Relaxed surfaces of Ni3ZnB2 (C2/m)

Miller indices refer to the conventional cell with roughly a = 9.4 Å, b = 2.9 Å, c = 8.3 Å, beta = 101.1°. A slab's termination, or an adsorbate's site, needn't be the most stable one. Unless it was free, the lattice is the bulk crystal's, which may come from another functional.

A (001) slab (8 B, 12 Ni and 4 Zn atoms), relaxed in r2SCAN:
24
Lattice="2.8538 0 0 -1.4269 4.7128 0 0 0 29.9638" pbc="T T F"
Zn 0 2.072 7.125
Ni 1.427 0.539 8.539
Ni 1.427 3.073 8.805
B 0 1.771 9.417
B 0 0.023 9.947
Ni 1.427 1.284 10.921
Ni 0 3.395 10.859
B 1.427 4.657 11.807
B 1.427 2.927 12.408
Ni 0 1.636 12.95
Ni 0 4.185 13.257
Zn 1.427 2.628 14.779
Zn 0 0.439 15.184
Ni 0 3.595 16.707
Ni 1.427 1.431 17.014
B 0 0.14 17.556
B 1.427 3.122 18.157
Ni 0 1.782 19.043
Ni 0 4.385 19.105
B 1.427 3.044 20.017
B 1.427 1.296 20.547
Ni 1.427 4.707 21.159
Ni 0 2.528 21.425
Zn 1.427 0.994 22.839

A (001) slab with H added as an adsorbate (24 B, 1 H, 36 Ni and 12 Zn atoms), relaxed in r2SCAN with the first 36 atoms held:
73
Lattice="-4.2807 4.7128 0 -4.2807 -4.7128 0 0 0 29.9638" pbc="T T F"
Zn -4.281 -2.64 5.875
Zn -5.708 2.072 5.875
Zn -2.854 2.072 5.875
Ni -7.134 0.539 7.289
Ni -4.281 0.539 7.289
Ni -1.427 0.539 7.289
Ni -5.708 -1.64 7.555
Ni -2.854 -1.64 7.555
Ni -4.281 3.073 7.555
B -4.281 -2.942 8.167
B -5.708 1.771 8.167
B -2.854 1.771 8.167
B -4.281 -4.69 8.697
B -5.708 0.023 8.697
B -2.854 0.023 8.697
Ni -7.134 -1.318 9.609
Ni -4.281 -1.318 9.609
Ni -1.427 -1.318 9.609
Ni -7.134 1.284 9.671
Ni -4.281 1.284 9.671
Ni -1.427 1.284 9.671
B -5.708 -0.055 10.557
B -2.854 -0.055 10.557
B -4.281 4.657 10.557
B -5.708 -1.786 11.158
B -2.854 -1.786 11.158
B -4.281 2.927 11.158
Ni -4.281 -3.076 11.7
Ni -5.708 1.636 11.7
Ni -2.854 1.636 11.7
Ni -7.134 -0.528 12.007
Ni -4.281 -0.528 12.007
Ni -1.427 -0.528 12.007
Zn -5.708 -2.085 13.529
Zn -2.854 -2.085 13.529
Zn -4.281 2.628 13.529
Zn -4.277 -4.274 13.934
Zn -5.708 0.436 13.933
Zn -2.858 0.439 13.934
Ni -1.427 -1.114 15.448
Ni -7.132 -1.117 15.467
Ni -4.283 -1.117 15.467
Ni -7.124 1.43 15.762
Ni -4.291 1.43 15.762
Ni -1.427 1.433 15.753
B -4.28 -4.57 16.298
B -5.708 0.14 16.32
B -2.854 0.143 16.298
B -5.708 -1.584 16.915
B -2.845 -1.595 16.9
B -4.289 3.118 16.9
Ni -4.287 -2.932 17.774
Ni -1.427 -0.334 17.834
Ni -5.708 1.767 17.809
Ni -2.848 1.78 17.774
Ni -7.159 -0.333 17.881
Ni -4.257 -0.333 17.881
B -5.708 -1.66 18.761
B -2.86 -1.694 18.752
B -4.275 3.019 18.752
B -7.166 1.266 19.299
B -4.249 1.266 19.299
B -1.427 1.312 19.27
Ni -5.708 0.001 19.921
Ni -2.789 -0.035 19.955
Ni -0.065 -0.035 19.955
Ni -4.279 -2.192 20.164
Ni -5.708 2.504 20.184
Ni -2.856 2.521 20.164
H -1.427 -0.75 20.91
Zn -7.157 1.003 21.599
Zn -4.258 1.003 21.599
Zn -1.427 1.247 21.671

A (001) slab with H added as an adsorbate (24 B, 1 H, 36 Ni and 12 Zn atoms), relaxed in r2SCAN with the first 36 atoms held:
73
Lattice="-4.2807 4.7128 0 -4.2807 -4.7128 0 0 0 29.9638" pbc="T T F"
Zn -4.281 -2.64 5.875
Zn -5.708 2.072 5.875
Zn -2.854 2.072 5.875
Ni -7.134 0.539 7.289
Ni -4.281 0.539 7.289
Ni -1.427 0.539 7.289
Ni -5.708 -1.64 7.555
Ni -2.854 -1.64 7.555
Ni -4.281 3.073 7.555
B -4.281 -2.942 8.167
B -5.708 1.771 8.167
B -2.854 1.771 8.167
B -4.281 -4.69 8.697
B -5.708 0.023 8.697
B -2.854 0.023 8.697
Ni -7.134 -1.318 9.609
Ni -4.281 -1.318 9.609
Ni -1.427 -1.318 9.609
Ni -7.134 1.284 9.671
Ni -4.281 1.284 9.671
Ni -1.427 1.284 9.671
B -5.708 -0.055 10.557
B -2.854 -0.055 10.557
B -4.281 4.657 10.557
B -5.708 -1.786 11.158
B -2.854 -1.786 11.158
B -4.281 2.927 11.158
Ni -4.281 -3.076 11.7
Ni -5.708 1.636 11.7
Ni -2.854 1.636 11.7
Ni -7.134 -0.528 12.007
Ni -4.281 -0.528 12.007
Ni -1.427 -0.528 12.007
Zn -5.708 -2.085 13.529
Zn -2.854 -2.085 13.529
Zn -4.281 2.628 13.529
Zn -4.275 -4.274 13.934
Zn -5.713 0.439 13.934
Zn -2.854 0.444 13.934
Ni -4.28 -1.111 15.448
Ni -1.428 -1.111 15.448
Ni -7.134 -1.12 15.47
Ni -7.134 1.435 15.773
Ni -4.295 1.435 15.759
Ni -1.413 1.435 15.759
B -4.274 -4.571 16.312
B -5.715 0.142 16.312
B -2.854 0.153 16.305
B -5.704 -1.594 16.907
B -2.854 -1.58 16.911
B -4.284 3.119 16.907
Ni -4.277 -2.923 17.814
Ni -4.301 -0.324 17.825
Ni -1.406 -0.324 17.825
Ni -5.711 1.79 17.814
Ni -2.854 1.797 17.773
Ni -7.134 -0.33 17.892
B -2.854 -1.67 18.771
B -5.682 -1.647 18.777
B -4.306 3.065 18.777
B -7.134 1.301 19.322
B -4.27 1.337 19.353
B -1.437 1.337 19.353
Ni -2.854 0.034 19.781
Ni -5.663 0.023 19.93
Ni -0.045 0.023 19.93
Ni -2.854 2.61 20.116
Ni -4.277 -2.172 20.204
Ni -5.712 2.541 20.204
Zn -7.134 0.955 21.599
Zn -4.181 0.912 21.654
Zn -1.526 0.912 21.654
H -2.854 0.942 22.798

A (001) slab with H added as an adsorbate (24 B, 1 H, 36 Ni and 12 Zn atoms), relaxed in r2SCAN with the first 36 atoms held:
73
Lattice="-4.2807 4.7128 0 -4.2807 -4.7128 0 0 0 29.9638" pbc="T T F"
Zn -4.281 -2.64 5.875
Zn -5.708 2.072 5.875
Zn -2.854 2.072 5.875
Ni -7.134 0.539 7.289
Ni -4.281 0.539 7.289
Ni -1.427 0.539 7.289
Ni -5.708 -1.64 7.555
Ni -2.854 -1.64 7.555
Ni -4.281 3.073 7.555
B -4.281 -2.942 8.167
B -5.708 1.771 8.167
B -2.854 1.771 8.167
B -4.281 -4.69 8.697
B -5.708 0.023 8.697
B -2.854 0.023 8.697
Ni -7.134 -1.318 9.609
Ni -4.281 -1.318 9.609
Ni -1.427 -1.318 9.609
Ni -7.134 1.284 9.671
Ni -4.281 1.284 9.671
Ni -1.427 1.284 9.671
B -5.708 -0.055 10.557
B -2.854 -0.055 10.557
B -4.281 4.657 10.557
B -5.708 -1.786 11.158
B -2.854 -1.786 11.158
B -4.281 2.927 11.158
Ni -4.281 -3.076 11.7
Ni -5.708 1.636 11.7
Ni -2.854 1.636 11.7
Ni -7.134 -0.528 12.007
Ni -4.281 -0.528 12.007
Ni -1.427 -0.528 12.007
Zn -5.708 -2.085 13.529
Zn -2.854 -2.085 13.529
Zn -4.281 2.628 13.529
Zn -4.281 -4.274 13.934
Zn -5.707 0.439 13.934
Zn -2.854 0.441 13.933
Ni -7.134 -1.115 15.459
Ni -4.285 -1.112 15.456
Ni -1.423 -1.112 15.456
Ni -7.134 1.432 15.759
Ni -4.279 1.436 15.764
Ni -1.428 1.436 15.764
B -4.281 -4.571 16.304
B -5.707 0.142 16.304
B -2.854 0.152 16.301
B -5.708 -1.585 16.915
B -2.854 -1.588 16.873
B -4.281 3.128 16.915
Ni -4.287 -2.934 17.795
Ni -5.701 1.779 17.795
Ni -2.854 1.791 17.804
Ni -7.134 -0.328 17.855
Ni -4.268 -0.325 17.858
Ni -1.44 -0.325 17.858
B -2.854 -1.68 18.686
B -5.696 -1.675 18.779
B -4.292 3.038 18.779
B -7.134 1.255 19.259
B -4.285 1.308 19.313
B -1.423 1.308 19.313
Ni -5.697 -0.013 19.907
Ni -4.291 4.7 19.907
Ni -2.854 -0.026 19.96
Ni -4.19 -2.176 20.186
Ni -5.799 2.537 20.186
Ni -2.854 2.526 20.2
H -2.854 -1.331 21.041
Zn -7.134 0.846 21.611
Zn -4.322 1.085 21.603
Zn -1.385 1.085 21.603

A (001) slab with H added as an adsorbate (24 B, 1 H, 36 Ni and 12 Zn atoms), relaxed in r2SCAN with the first 36 atoms held:
73
Lattice="-4.2807 4.7128 0 -4.2807 -4.7128 0 0 0 29.9638" pbc="T T F"
Zn -4.281 -2.64 5.875
Zn -5.708 2.072 5.875
Zn -2.854 2.072 5.875
Ni -7.134 0.539 7.289
Ni -4.281 0.539 7.289
Ni -1.427 0.539 7.289
Ni -5.708 -1.64 7.555
Ni -2.854 -1.64 7.555
Ni -4.281 3.073 7.555
B -4.281 -2.942 8.167
B -5.708 1.771 8.167
B -2.854 1.771 8.167
B -4.281 -4.69 8.697
B -5.708 0.023 8.697
B -2.854 0.023 8.697
Ni -7.134 -1.318 9.609
Ni -4.281 -1.318 9.609
Ni -1.427 -1.318 9.609
Ni -7.134 1.284 9.671
Ni -4.281 1.284 9.671
Ni -1.427 1.284 9.671
B -5.708 -0.055 10.557
B -2.854 -0.055 10.557
B -4.281 4.657 10.557
B -5.708 -1.786 11.158
B -2.854 -1.786 11.158
B -4.281 2.927 11.158
Ni -4.281 -3.076 11.7
Ni -5.708 1.636 11.7
Ni -2.854 1.636 11.7
Ni -7.134 -0.528 12.007
Ni -4.281 -0.528 12.007
Ni -1.427 -0.528 12.007
Zn -5.708 -2.085 13.529
Zn -2.854 -2.085 13.529
Zn -4.281 2.628 13.529
Zn -4.283 -4.272 13.933
Zn -5.705 0.441 13.933
Zn -2.854 0.439 13.936
Ni -7.134 -1.112 15.452
Ni -4.282 -1.115 15.458
Ni -1.425 -1.115 15.458
Ni -7.134 1.436 15.759
Ni -4.28 1.433 15.766
Ni -1.427 1.433 15.766
B -4.278 -4.566 16.312
B -5.71 0.147 16.312
B -2.854 0.141 16.312
B -5.709 -1.587 16.907
B -2.854 -1.594 16.912
B -4.28 3.125 16.907
Ni -4.274 -2.92 17.799
Ni -7.134 -0.329 17.843
Ni -5.714 1.792 17.799
Ni -2.854 1.79 17.802
Ni -4.281 -0.327 17.851
Ni -1.427 -0.327 17.851
B -5.71 -1.651 18.769
B -2.854 -1.671 18.787
B -4.278 3.062 18.769
B -4.288 1.312 19.294
B -1.419 1.312 19.294
B -7.134 1.336 19.443
Ni -4.274 -4.683 19.878
Ni -5.714 0.03 19.878
Ni -2.854 0.011 19.89
Ni -4.31 -2.153 20.172
Ni -2.854 2.547 20.175
Ni -5.678 2.56 20.172
Zn -4.281 0.968 21.578
Zn -1.427 0.968 21.578
Zn -7.134 0.892 21.741
H -7.134 0.876 23.285

A (001) slab with CH3 added as an adsorbate (24 B, 1 C, 3 H, 36 Ni and 12 Zn atoms), relaxed in r2SCAN with the first 36 atoms held:
76
Lattice="-4.2807 4.7128 0 -4.2807 -4.7128 0 0 0 29.9638" pbc="T T F"
Zn -4.281 -2.64 5.875
Zn -5.708 2.072 5.875
Zn -2.854 2.072 5.875
Ni -7.134 0.539 7.289
Ni -4.281 0.539 7.289
Ni -1.427 0.539 7.289
Ni -5.708 -1.64 7.555
Ni -2.854 -1.64 7.555
Ni -4.281 3.073 7.555
B -4.281 -2.942 8.167
B -5.708 1.771 8.167
B -2.854 1.771 8.167
B -4.281 -4.69 8.697
B -5.708 0.023 8.697
B -2.854 0.023 8.697
Ni -7.134 -1.318 9.609
Ni -4.281 -1.318 9.609
Ni -1.427 -1.318 9.609
Ni -7.134 1.284 9.671
Ni -4.281 1.284 9.671
Ni -1.427 1.284 9.671
B -5.708 -0.055 10.557
B -2.854 -0.055 10.557
B -4.281 4.657 10.557
B -5.708 -1.786 11.158
B -2.854 -1.786 11.158
B -4.281 2.927 11.158
Ni -4.281 -3.076 11.7
Ni -5.708 1.636 11.7
Ni -2.854 1.636 11.7
Ni -7.134 -0.528 12.007
Ni -4.281 -0.528 12.007
Ni -1.427 -0.528 12.007
Zn -5.708 -2.085 13.529
Zn -2.854 -2.085 13.529
Zn -4.281 2.628 13.529
Zn -4.281 -4.274 13.938
Zn -5.713 0.441 13.933
Zn -2.849 0.441 13.933
Ni -4.281 -1.114 15.446
Ni -7.134 -1.117 15.459
Ni -1.428 -1.117 15.459
Ni -7.139 1.431 15.77
Ni -4.281 1.435 15.754
Ni -1.423 1.431 15.77
B -4.281 -4.577 16.318
B -5.705 0.146 16.307
B -2.857 0.146 16.307
B -5.705 -1.59 16.904
B -2.857 -1.59 16.904
B -4.281 3.121 16.918
Ni -4.281 -2.93 17.82
Ni -4.281 -0.335 17.829
Ni -5.693 1.791 17.798
Ni -2.869 1.791 17.798
Ni -7.12 -0.328 17.853
Ni -1.442 -0.328 17.852
B -5.704 -1.652 18.763
B -2.858 -1.652 18.763
B -4.281 3.053 18.791
B -7.112 1.305 19.291
B -1.45 1.306 19.291
B -4.281 1.363 19.447
Ni -4.281 -4.692 19.867
Ni -5.664 0.035 19.891
Ni -2.897 0.035 19.89
Ni -4.281 -2.16 20.189
Ni -5.754 2.574 20.166
Ni -2.808 2.574 20.166
Zn -7.137 0.942 21.553
Zn -1.426 0.942 21.553
Zn -4.28 -0.234 21.914
C -4.271 -0.05 23.87
H -4.3 1.003 24.159
H -5.135 -0.551 24.309
H -3.371 -0.498 24.296

A (001) slab (24 B, 36 Ni and 12 Zn atoms), relaxed in r2SCAN with the first 36 atoms held:
72
Lattice="-4.2807 4.7128 0 -4.2807 -4.7128 0 0 0 29.9638" pbc="T T F"
Zn -4.281 -2.64 5.875
Zn -5.708 2.072 5.875
Zn -2.854 2.072 5.875
Ni -7.134 0.539 7.289
Ni -4.281 0.539 7.289
Ni -1.427 0.539 7.289
Ni -5.708 -1.64 7.555
Ni -2.854 -1.64 7.555
Ni -4.281 3.073 7.555
B -4.281 -2.942 8.167
B -5.708 1.771 8.167
B -2.854 1.771 8.167
B -4.281 -4.69 8.697
B -5.708 0.023 8.697
B -2.854 0.023 8.697
Ni -7.134 -1.318 9.609
Ni -4.281 -1.318 9.609
Ni -1.427 -1.318 9.609
Ni -7.134 1.284 9.671
Ni -4.281 1.284 9.671
Ni -1.427 1.284 9.671
B -5.708 -0.055 10.557
B -2.854 -0.055 10.557
B -4.281 4.657 10.557
B -5.708 -1.786 11.158
B -2.854 -1.786 11.158
B -4.281 2.927 11.158
Ni -4.281 -3.076 11.7
Ni -5.708 1.636 11.7
Ni -2.854 1.636 11.7
Ni -7.134 -0.528 12.007
Ni -4.281 -0.528 12.007
Ni -1.427 -0.528 12.007
Zn -5.708 -2.085 13.529
Zn -2.854 -2.085 13.529
Zn -4.281 2.628 13.529
Zn -4.28 -4.274 13.934
Zn -5.707 0.439 13.934
Zn -2.854 0.439 13.934
Ni -7.132 -1.117 15.457
Ni -4.281 -1.116 15.458
Ni -1.429 -1.117 15.457
Ni -7.135 1.431 15.764
Ni -4.28 1.432 15.762
Ni -1.426 1.431 15.764
B -4.28 -4.572 16.304
B -5.706 0.143 16.308
B -2.855 0.143 16.308
B -5.708 -1.588 16.908
B -2.853 -1.588 16.908
B -4.28 3.124 16.907
Ni -4.28 -2.93 17.795
Ni -5.706 1.785 17.793
Ni -2.855 1.785 17.793
Ni -7.133 -0.326 17.855
Ni -4.28 -0.328 17.859
Ni -1.428 -0.327 17.855
B -5.708 -1.669 18.768
B -2.853 -1.669 18.768
B -4.28 3.047 18.768
B -7.133 1.297 19.298
B -4.28 1.297 19.299
B -1.428 1.297 19.298
Ni -5.71 -0.005 19.911
Ni -2.851 -0.005 19.911
Ni -4.28 4.709 19.907
Ni -4.28 -2.181 20.175
Ni -5.706 2.529 20.174
Ni -2.855 2.529 20.174
Zn -7.139 1.002 21.591
Zn -4.281 0.989 21.591
Zn -1.422 1.002 21.591
